Relaxed structures: amorphous Al75Nb15Hf10 oxide

A learned potential made each cell by melting and quenching, and DFT then relaxed it at 0 K.

A cell of the glass, with its volume free (Al27Hf4Nb5O61), relaxed in r2SCAN+rVV10:
97
Lattice="10.2416 0 0 0 10.2416 0 0 0 10.2416" pbc="T T T"
Al 0.427 2.178 0.029
O 1.747 3.311 0.053
O 5.944 5.967 0.404
O 4.35 3.911 0.538
O 9.203 3.135 0.567
Al 7.58 6.405 0.908
Al 3.788 9.885 0.984
O 5.484 0.377 1.056
O 4.341 8.148 1.121
Al 2.95 3.326 1.28
Al 9.979 10.192 1.284
Al 5.872 4.398 1.44
O 8.235 10.111 1.482
O 0.684 6.096 1.638
Al 1.476 7.863 1.768
O 0.534 1.434 1.868
O 3.318 1.65 1.851
O 2.328 9.514 1.962
O 7.678 4.962 2.117
O 10.137 8.649 2.109
O 7.318 7.589 2.151
Al 5.069 1.528 2.328
Al 8.906 3.618 2.268
Al 4.362 7.193 2.617
Al 1.954 0.852 2.693
O 5.5 3.139 2.705
O 2.801 4.188 2.81
O 5.158 5.617 2.782
Al 8.468 8.729 2.921
Al 1.366 5.207 2.982
O 2.626 7.036 3.005
O 8.147 2.288 3.152
O 0.066 3.961 3.284
O 4.725 0.488 3.676
Al 4.573 4.215 3.934
Hf 6.934 6.364 3.959
O 5.343 7.847 3.973
O 7.36 9.821 4.072
O 9.951 0.032 4.249
O 8.695 7.417 4.156
O 2.158 0.926 4.391
Nb 8.55 1.185 4.548
Al 5.666 9.493 4.51
O 0.967 5.773 4.657
O 6.346 4.537 4.761
O 4.004 2.887 5.103
O 3.698 5.364 5.136
Al 3.785 1.137 5.173
Al 0.138 4.056 5.161
Nb 2.55 7.072 5.271
O 0.78 8.051 5.328
Al 9.746 6.755 5.403
O 3.119 8.837 5.386
O 8.929 5.072 5.485
O 9.691 2.449 5.555
Hf 1.23 9.952 5.803
O 5.137 0.127 6.009
O 6.949 6.652 5.992
O 7.591 1.464 6.255
Al 3.201 3.998 6.254
O 1.433 3.92 6.417
Nb 7.109 4.756 6.563
O 2.808 0.929 6.758
O 2.525 6.653 7.002
O 7.148 9.03 7.037
Al 6.499 0.412 7.093
O 9.962 0.354 7.063
O 9.363 7.107 7.146
O 5.682 3.731 7.194
Al 9.197 2.017 7.304
O 8.317 3.652 7.744
O 1.648 9.104 7.826
O 3.309 3.825 8.025
Nb 7.78 7.56 7.96
Nb 3.646 10.096 8.12
O 6.647 5.859 8.201
Al 1.52 3.893 8.374
O 0.232 2.616 8.492
Al 0.096 9.646 8.525
O 5.517 0.418 8.559
O 3.978 8.314 8.596
Al 2.411 7.064 8.717
O 8 1.356 8.913
O 1.153 5.57 8.868
Hf 5.029 4.536 8.987
O 8.802 8.946 9.071
O 3.823 6.12 9.344
Al 8.063 3.089 9.426
O 6.522 8.218 9.603
O 3.122 0.39 9.756
O 0.295 0.406 9.938
O 8.795 6.399 9.929
Al 4.991 7.352 9.886
Hf 7.132 10.095 10.028
O 6.6 3.591 10.14
Al 0.275 6.3 10.168
O 1.445 7.73 10.159

A cell of the glass, with its volume free (Al28Hf3Nb6O63), relaxed in r2SCAN+rVV10:
100
Lattice="10.3937 0 0 0 10.3937 0 0 0 10.3937" pbc="T T T"
O 3.736 7.86 0.416
Al 8.139 1.519 0.528
Al 0.785 1.231 0.552
Al 9.629 8.981 0.611
O 9.737 2.293 0.694
O 5.944 9.376 0.788
O 8.417 10.204 0.933
O 8.516 4.704 0.977
O 0.7 9.911 0.967
Al 7.981 6.383 1.143
Al 2.386 6.927 1.075
Al 4.171 9.501 1.064
O 4.282 2.827 1.164
Al 10.113 4.022 1.204
O 3.086 5.304 1.445
Hf 4.996 4.788 1.64
O 6.954 1.623 1.803
O 9.048 7.698 1.761
O 1.683 1.527 2.036
O 6.487 6.213 2.08
Al 5.354 2.051 2.35
O 3.006 9.324 2.45
Hf 6.861 10.032 2.523
O 0.826 4.197 2.602
O 4.839 0.43 2.705
O 1.795 6.922 2.738
Al 1.491 10.201 2.687
O 5.61 3.549 3.224
Al 2.444 5.305 3.195
O 5.546 8.486 3.377
O 9.829 2.003 3.5
O 0.512 9.017 3.524
O 4.334 5.79 3.583
Al 9.291 8.191 3.568
O 8.497 9.798 3.694
Nb 1.277 2.589 3.76
Al 6.114 6.826 3.766
Al 4.139 9.508 3.845
O 2.987 3.681 3.956
O 6.784 1.077 4.23
O 7.822 7.303 4.247
O 1.856 0.817 4.336
Al 1.449 7.656 4.342
Nb 8.652 1.228 4.778
Nb 4.706 4.246 4.93
O 10.206 7.102 4.858
O 1.979 5.887 4.999
O 6.185 5.5 5.116
O 2.549 8.848 5.223
O 4.807 10.108 5.339
O 0.739 3.416 5.372
O 8.213 2.776 5.734
O 10.135 0.471 5.84
O 4.973 2.425 5.799
Al 8.625 6.964 5.809
Al 6.062 0.866 5.855
Al 1.515 10.32 5.951
Nb 0.673 5.164 6.201
O 9.139 5.204 6.161
O 4.89 7.632 6.162
O 7.74 0.357 6.445
O 4.313 4.811 6.673
Al 5.788 6.174 6.835
O 2.828 0.646 6.909
O 9.134 8.298 6.905
Nb 4.115 9.108 6.939
Al 8.124 3.948 7.002
O 7.386 6.816 7.078
Al 4.036 1.847 7.237
O 5.299 0.596 7.527
O 0.827 9.52 7.462
Nb 9.299 10.144 7.601
O 1.176 4.039 7.744
O 0.758 6.437 7.699
O 6.618 4.385 7.8
O 2.772 8.067 8.042
Al 8.148 7.714 8.419
O 5.321 6.338 8.515
Al 1.015 8.056 8.498
O 9.872 1.277 8.589
O 8.92 3.816 8.598
O 4.971 8.789 8.593
O 7.614 9.405 8.636
O 4.113 2.874 8.661
Al 4.788 4.602 8.656
Al 0.19 2.995 8.918
Al 1.488 5.426 9.091
Al 3.984 7.255 9.125
O 3.236 5.488 9.201
O 9.782 8.562 9.285
Hf 6.069 0.016 9.384
Al 7.546 4.686 9.487
O 7.1 1.678 9.555
O 1.723 2.041 9.737
O 7.902 6.516 9.742
O 0.595 4.353 10.145
O 1.297 7.021 10.092
Al 3.458 2.109 10.153
O 5.898 4.525 10.249
O 4.036 0.44 10.261

A cell of the glass, with its volume free (Al27Hf4Nb5O61), relaxed in r2SCAN+rVV10:
97
Lattice="10.4402 0 0 0 10.4402 0 0 0 10.4402" pbc="T T T"
O 3.908 2.753 0.095
O 8.971 6.563 0.124
Nb 4.13 9.019 0.165
O 0.236 9.178 0.212
O 5.933 9.378 0.164
Al 0.647 3.161 0.348
O 2.622 10.239 0.442
Al 9.161 8.393 0.742
O 6.291 1.483 0.848
Al 9.237 5.005 0.901
O 8.311 10.049 1.319
O 5.689 4.183 1.367
O 0.414 4.635 1.399
Al 2.997 6.793 1.532
Al 1.383 9.332 1.48
Al 4.043 3.709 1.561
O 4.462 7.808 1.668
O 1.775 2.592 1.763
Al 2.842 1.083 2.02
O 3.066 5.128 1.957
O 4.326 10.329 2.107
O 8.327 4.768 2.433
O 1.775 7.803 2.376
O 9.591 8.216 2.486
Al 5.653 1.41 2.577
O 4.077 2.268 2.652
O 1.475 0.091 2.76
Al 6.642 4.309 2.753
Al 5.36 9.012 2.798
O 6.895 8.004 2.902
Hf 1.523 4.145 3.172
O 6.419 0.029 3.369
Hf 8.266 9.687 3.405
Al 0.401 7.513 3.518
O 6.489 2.748 3.64
O 0.352 5.813 3.763
O 10.331 3.37 4.028
Al 9.242 4.817 3.991
O 6.153 5.492 3.958
O 9.509 0.489 4.172
O 4.841 8.208 4.277
Al 0.771 0.022 4.456
O 2.891 4.053 4.585
Nb 6.665 7.129 4.623
O 0.254 8.613 4.91
O 8.528 6.171 5.018
O 2.509 10.03 5.117
O 7.953 8.68 5.21
Al 6.813 2.974 5.384
O 8.385 3.767 5.378
O 0.981 1.564 5.506
Al 3.764 8.854 5.481
Al 10.052 2.781 5.735
Al 3.861 3.493 5.88
O 4.117 1.72 5.958
Al 2.502 0.996 6.155
Al 9.43 8.513 6.217
O 6.895 1.478 6.335
O 5.554 4.034 6.261
O 5.981 7.148 6.412
O 3.012 7.571 6.362
O 4.927 9.659 6.532
O 0.073 4.391 6.615
Al 9.011 5.43 6.614
Al 5.371 0.844 7.06
O 9.548 10.004 7.144
O 9.264 2.25 7.341
O 2.76 3.489 7.285
O 9.155 7.123 7.363
Al 8.209 0.755 7.476
Al 5.82 8.537 7.702
O 2.084 0.712 7.824
Al 1.391 4.505 7.779
Nb 5.764 5.388 7.887
O 8.021 4.825 7.968
O 4.062 5.883 8.111
O 1.276 6.154 8.148
O 6.798 10.081 8.113
Nb 2.573 7.426 8.155
O 1.319 8.741 8.206
O 4.704 1.497 8.593
Al 8.492 3.213 8.686
O 6.549 7.048 8.704
O 4.305 8.618 8.729
Hf 0.403 10.357 8.896
Hf 2.736 2.228 8.981
Al 8.305 7.126 8.968
O 7.179 2.056 9.059
O 5.769 4.149 9.177
O 9.023 0.674 9.311
O 1.529 3.856 9.396
O 8.317 8.735 9.66
Al 5.61 2.513 9.881
O 0.989 1.562 9.96
Nb 7.405 0.172 10.165
O 9.302 3.598 10.21
O 2.814 7.455 10.335

A cell of the glass, with its volume free (Al28Hf4Nb6O65), relaxed in r2SCAN+rVV10:
103
Lattice="10.4764 0 0 0 10.4764 0 0 0 10.4764" pbc="T T T"
O 6.171 6.327 0.12
O 1.719 4.922 0.178
Al 0.407 6.078 0.33
O 1.564 10.46 0.298
Hf 7.882 2.206 0.431
O 10.235 2.162 0.381
O 9.183 5.685 0.386
Nb 10.229 0.15 0.479
Al 4.508 5.899 0.47
O 7.224 4.152 0.783
Al 6.958 7.75 0.803
Al 2.678 3.681 0.921
O 4.035 0.142 1.248
O 4.342 4.285 1.297
Al 4.11 8.795 1.298
O 3.656 6.911 1.602
O 9.715 9.204 1.654
O 0.72 6.928 1.829
O 5.79 8.527 1.819
Al 2.335 0.208 1.993
O 8.833 1.155 1.955
Al 8.271 5.318 2.01
O 6.439 2.129 2.055
Al 5.893 3.839 2.089
O 8.027 7.236 2.101
Al 10.448 2.501 2.178
O 1.731 3.115 2.232
O 2.548 8.968 2.329
O 0.626 0.722 2.469
O 9.16 3.759 2.536
Al 2.267 7.286 2.61
Al 9.708 7.599 2.638
O 6.627 5.258 2.883
O 7.6 9.667 3.332
O 3.004 1.077 3.414
O 9.44 5.919 3.505
Hf 9.421 10.468 3.556
Al 6.542 1.792 3.762
Nb 6.32 8.413 3.808
Al 2.07 2.561 3.955
O 4.58 8.972 3.998
O 0.262 2.735 4.114
O 5.621 3.389 4.051
O 10.233 8.551 4.062
O 2.069 6.934 4.377
O 8.11 1.519 4.531
Nb 9.559 4.269 4.527
Al 6.345 5.067 4.64
O 5.325 1.002 4.742
O 2.773 4.077 4.699
Al 3.754 10.401 4.753
O 6.543 6.838 5.03
Al 1.141 8.314 5.136
O 7.879 4.406 5.218
O 2.122 9.722 5.321
O 10.27 0.423 5.493
Al 2.047 5.482 5.485
O 2.615 1.786 5.624
O 6.66 9.203 5.573
Hf 4.385 2.801 5.709
O 0.205 5.424 5.72
O 5.093 4.79 5.988
Al 8.967 1.467 6.089
Al 1.41 0.621 6.244
Al 6.165 0.22 6.457
O 9.617 3.009 6.504
O 4.391 10.173 6.486
O 0.544 7.79 6.727
Al 6.645 7.781 6.721
Al 9.672 6.634 6.824
O 5.922 1.997 6.91
O 8.003 0.457 7.128
O 2.704 5.702 7.11
O 8.482 7.957 7.108
O 4.772 7.516 7.171
O 3.773 3.119 7.738
Nb 4.823 5.653 7.676
O 6.694 6.304 7.82
O 1.302 1.14 7.877
O 9.275 5.428 8.025
O 6.342 9.377 7.991
Al 9.864 3.719 8.071
O 2.439 8.999 8.088
Nb 4.223 9.275 8.265
O 1.149 3.83 8.411
Al 0.924 8.323 8.394
Al 2.283 2.393 8.527
Al 5.38 2.569 8.462
Nb 8.257 9.513 8.551
O 5.894 4.259 8.698
O 4.223 0.651 8.816
Al 2.038 5.375 8.802
O 10.183 9.362 9.078
O 8.508 3.316 9.178
O 0.956 6.787 9.245
O 3.747 5.688 9.347
Hf 7.628 5.201 9.387
O 8.405 0.455 9.876
O 7.791 8.304 9.88
O 5.951 1.947 10.029
O 4.374 8.558 10.011
O 3.038 2.427 10.217
Al 4.38 1.209 10.457

A cell of the glass, with its volume free (Al28Hf3Nb6O63), relaxed in r2SCAN+rVV10:
100
Lattice="10.5063 0 0 0 10.5063 0 0 0 10.5063" pbc="T T T"
O 6.392 7.302 0.044
Al 2.085 8.339 0.014
Al 0.757 1.041 0.117
O 6.752 0.916 0.413
O 4.101 1.593 0.442
Al 3.669 10.323 0.49
O 0.831 7.447 0.803
Nb 8.081 2.073 0.876
O 3.514 8.576 1.002
O 8.91 6.251 1.19
O 9.858 1.251 1.264
O 1.66 2.209 1.313
O 7.384 3.701 1.391
O 4.064 3.853 1.542
Al 0.299 5.675 1.491
Nb 7.108 7.783 1.668
Al 10.115 8.078 1.928
O 8.556 8.986 2.028
O 1.742 4.843 2.143
O 9.861 4.15 2.257
O 5.757 8.806 2.262
O 3.262 0.188 2.446
Nb 3.859 2.071 2.412
Al 8.17 4.939 2.395
O 0.325 9.554 2.509
O 4.296 6.419 2.586
Al 4.018 8.152 2.669
Al 9.523 0.263 2.848
O 8.093 1.404 2.808
Nb 0.877 3.098 2.782
O 6.977 6.301 2.9
Al 3.385 4.938 2.966
O 0.02 6.752 3.064
O 5.478 2.164 3.195
O 0.778 1.178 3.41
Al 1.787 10.051 3.373
O 2.404 8.337 3.496
O 2.757 3.087 3.603
Al 7.097 2.386 3.837
O 7.674 4.061 3.999
Al 5.487 6.407 4.052
Al 1.4 7.001 4.118
O 4.807 8.053 4.436
O 4.676 4.876 4.498
O 2.291 5.558 4.489
O 9.292 0.191 4.721
O 0.101 2.993 4.754
Al 0.324 1.131 5.171
O 1.513 10.24 5.153
O 4.409 0.581 5.386
O 6.934 1.608 5.379
O 6.683 6.459 5.489
Al 4.73 9.414 5.543
Al 7.492 4.886 5.561
Al 3.363 4.877 5.716
O 0.752 7.553 5.665
Al 7.877 0.205 5.842
O 9.237 5.364 5.858
O 6.543 9.432 5.971
Al 10.205 3.884 6.225
O 3.457 3.249 6.383
Al 1.584 9.006 6.36
Hf 5.136 2.038 6.479
O 6.453 3.921 6.618
Al 9.896 6.86 6.578
Al 6.877 7.804 6.594
O 3.345 8.764 6.648
O 0.716 1.544 6.875
O 8.583 7.969 6.95
O 3.241 5.887 7.149
O 1.177 4.206 7.168
O 8.799 0.371 7.324
O 9.073 3.064 7.252
Al 3.753 7.425 7.712
O 0.533 9.079 7.742
Nb 2.193 2.454 7.837
O 5.523 7.626 7.832
O 3.602 1.336 7.951
O 6.29 1.579 8.041
O 10.499 6.376 8.13
Al 9.754 1.694 8.228
Hf 7.284 3.672 8.467
Nb 9.331 9.296 8.535
Hf 1.673 5.466 8.718
O 8.055 5.391 8.886
O 7.244 9.511 8.914
O 2.676 7.334 9.148
O 0.815 2.166 9.222
Al 6.245 0.436 9.317
O 2.86 3.813 9.256
Al 5.94 8.426 9.353
O 9.947 0.208 9.547
O 8.604 2.419 9.578
O 5.664 3.703 9.557
Al 9.376 6.169 9.69
O 4.88 9.828 9.699
O 9.195 7.953 9.795
Al 4.207 3.337 10.348
O 0.328 5.179 10.25
O 1.943 10.171 10.417

A cell of the glass, with its volume free (Al27Hf4Nb5O61), relaxed in r2SCAN+rVV10:
97
Lattice="10.4095 0 0 0 10.4095 0 0 0 10.4095" pbc="T T T"
Al 5.051 7.668 0.045
O 0.285 4.159 0.185
Al 7.731 5.985 0.27
O 9.082 7.096 0.319
O 4.504 5.905 0.626
O 3.26 8.051 0.616
Nb 9.714 2.736 0.748
Al 2.791 6.332 0.715
O 6.022 3.203 0.844
O 0.553 8.615 0.785
Al 2.152 9.382 0.882
O 0.573 1.533 1.222
O 6.934 0.371 1.288
Hf 2.663 1.835 1.418
Al 5.286 4.667 1.624
O 7.024 5.375 1.791
O 5.736 8.117 1.822
Al 6.035 1.816 1.942
Al 9.84 7.597 1.903
O 3.805 3.576 1.976
O 4.45 1.071 2.184
O 8.905 3.301 2.301
O 2.122 5.738 2.279
Al 6.995 9.305 2.372
O 2.381 10.204 2.42
O 8.665 8.763 2.633
O 9.552 5.949 2.696
Al 8.228 4.777 2.995
O 1.905 2.678 3.246
O 4.678 5.461 3.25
Al 5.268 7.146 3.275
O 0.629 7.88 3.282
Nb 2.956 4.445 3.431
O 6.48 2.511 3.457
Hf 3.958 10.135 3.715
O 6.173 10.083 3.71
O 10.228 0.507 4.046
Al 0.297 6.262 4.006
O 6.774 7.044 4.068
O 4.113 8.089 4.311
Al 1.193 1.541 4.42
Nb 9.988 9.104 4.402
Al 6.286 1.23 4.598
O 1.341 5.061 4.669
O 8.061 4.663 4.754
O 2.477 0.481 4.978
O 4.746 0.905 5.283
O 3.394 3.828 5.294
O 9.705 6.945 5.254
O 7.762 1.436 5.548
O 8.367 9.039 5.527
Al 7.695 3.255 5.737
Hf 7.773 6.883 5.669
O 0.799 9.047 5.746
O 0.796 2.6 5.849
Al 1.78 4.103 6.086
O 5.995 3.188 6.188
Hf 3.979 7.46 6.376
Al 8.129 0.037 6.539
Al 3.452 0.561 6.518
O 4.818 5.632 6.661
O 2.187 6.962 6.79
O 6.262 7.705 6.871
O 4.204 9.413 6.966
O 9.721 0.417 7.223
O 8.799 3.215 7.182
Nb 4.536 3.722 7.156
Al 10.213 2.119 7.256
O 7.63 5.688 7.355
Al 0.664 9.617 7.358
O 3.701 1.976 7.628
O 1.984 0.257 7.659
O 2.513 4.285 7.663
O 6.95 10.091 7.732
O 0.126 5.23 7.971
Al 5.585 8.949 8.002
Al 8.881 4.744 8.103
Al 5.969 6.185 8.117
Al 1.225 6.606 8.176
O 0.338 8.197 8.412
O 4.555 7.413 8.546
O 0.765 2.453 8.648
O 5.6 4.349 8.665
Al 2.37 1.521 8.904
O 6.11 1.729 9.016
Al 1.526 4.108 9.256
Nb 7.108 0.304 9.698
Al 6.768 3.238 9.655
O 8.099 4.529 9.7
O 1.928 5.921 9.663
O 6.574 6.82 9.725
O 8.757 9.791 9.683
O 5.683 9.345 9.776
Al 9.812 8.472 9.882
O 8.283 2.034 10.025
O 2.708 2.916 10.072
O 2.561 0.371 10.279
